Relaxed structures: Fm-3m Li2Te(110) on F-43m BAs(110)

1 cell of Li2Te(110) on 2 of BAs(110), with [1-10] along [001]; the film is strained by +4.3% and +4.3% in the plane and −1.9% along its normal. The learned potential PET-MAD placed the film on the substrate, for up to three pairs of terminations. DFT then relaxed up to 6 Å on each side of the interface, with the rest of the substrate held and the rest of the film rigid, and the same atoms of each slab alone.

The interface (28 As, 28 B, 16 Li and 8 Te atoms), relaxed in r2SCAN+rVV10:
80
Lattice="0 4.7805 0 -6.7606 0 0 0 0 53.76" pbc="T T F"
As -3.384 1.116 6.921
As -0.004 1.116 6.921
B -5.073 2.119 7.448
B -1.693 2.119 7.448
B -3.381 4.776 8.747
B -0.001 4.776 8.747
As -5.071 3.611 8.762
As -1.69 3.611 8.762
As -6.758 1.188 10.448
As -3.378 1.188 10.448
B -5.068 2.383 10.465
B -1.688 2.383 10.465
B -3.38 0 12.14
B 0 0 12.14
As -5.07 3.585 12.14
As -1.69 3.585 12.14
As -3.38 1.195 13.831
As 0 1.195 13.831
B -5.07 2.39 13.831
B -1.69 2.39 13.831
B -3.38 0 15.521
B 0 0 15.521
As -5.07 3.585 15.521
As -1.69 3.585 15.521
As -3.38 1.195 17.211
As 0 1.195 17.211
B -5.07 2.39 17.211
B -1.69 2.39 17.211
B -3.38 0 18.901
B 0 0 18.901
As -5.07 3.585 18.901
As -1.69 3.585 18.901
As -3.38 1.195 20.591
As 0 1.195 20.591
B -5.07 2.39 20.591
B -1.69 2.39 20.591
B -3.38 0 22.281
B 0 0 22.281
As -5.07 3.585 22.281
As -1.69 3.585 22.281
As -3.38 1.195 23.971
As 0 1.195 23.971
B -5.07 2.39 23.971
B -1.69 2.39 23.971
B 0 4.757 25.635
B -3.38 0.005 25.675
As -5.062 3.583 25.657
As -1.699 3.583 25.658
As 0 1.229 27.312
B -5.066 2.381 27.326
B -1.694 2.38 27.326
As -3.381 1.197 27.397
B -0.001 4.534 28.64
B -3.381 4.691 29.003
As -5.092 3.518 29.083
As -1.669 3.517 29.083
Te -3.381 0.607 31.325
Li -4.971 2.826 31.457
Li -1.793 2.828 31.459
Li -5.155 0.46 33.497
Li -1.605 0.461 33.496
Te 0 2.864 33.543
Te -3.379 0.47 35.737
Li -5.047 2.86 35.736
Li -1.713 2.859 35.739
Li -5.093 0.469 37.988
Li -1.667 0.47 37.985
Te -6.76 2.861 37.986
Te -3.379 0.47 40.234
Li -5.047 2.86 40.234
Li -1.713 2.859 40.236
Li -5.093 0.469 42.485
Li -1.667 0.47 42.483
Te -6.76 2.861 42.483
Li -5.064 2.861 44.731
Li -1.708 2.859 44.728
Te -3.382 0.47 44.758
Li -5.343 0.47 46.733
Li -1.43 0.474 46.735
Te -0.005 2.861 46.912

The strained slab of Fm-3m Li2Te(110) alone (16 Li and 8 Te atoms), relaxed in r2SCAN+rVV10:
24
Lattice="0 4.7805 0 -6.7606 0 0 0 0 28.8" pbc="T T F"
Te -3.382 0.467 6.599
Li -4.808 2.861 6.774
Li -1.96 2.857 6.779
Li -5.083 0.466 8.782
Li -1.677 0.467 8.78
Te -6.76 2.857 8.753
Te -3.376 0.467 11.027
Li -5.044 2.857 11.026
Li -1.71 2.856 11.029
Li -5.09 0.466 13.277
Li -1.664 0.466 13.275
Te -6.756 2.857 13.275
Te -3.376 0.467 15.524
Li -5.044 2.857 15.524
Li -1.71 2.856 15.526
Li -5.09 0.466 17.775
Li -1.664 0.466 17.772
Te -6.756 2.857 17.773
Te -3.379 0.467 20.048
Li -5.061 2.858 20.021
Li -1.705 2.856 20.017
Li -5.339 0.466 22.023
Li -1.427 0.47 22.025
Te -0.002 2.857 22.201
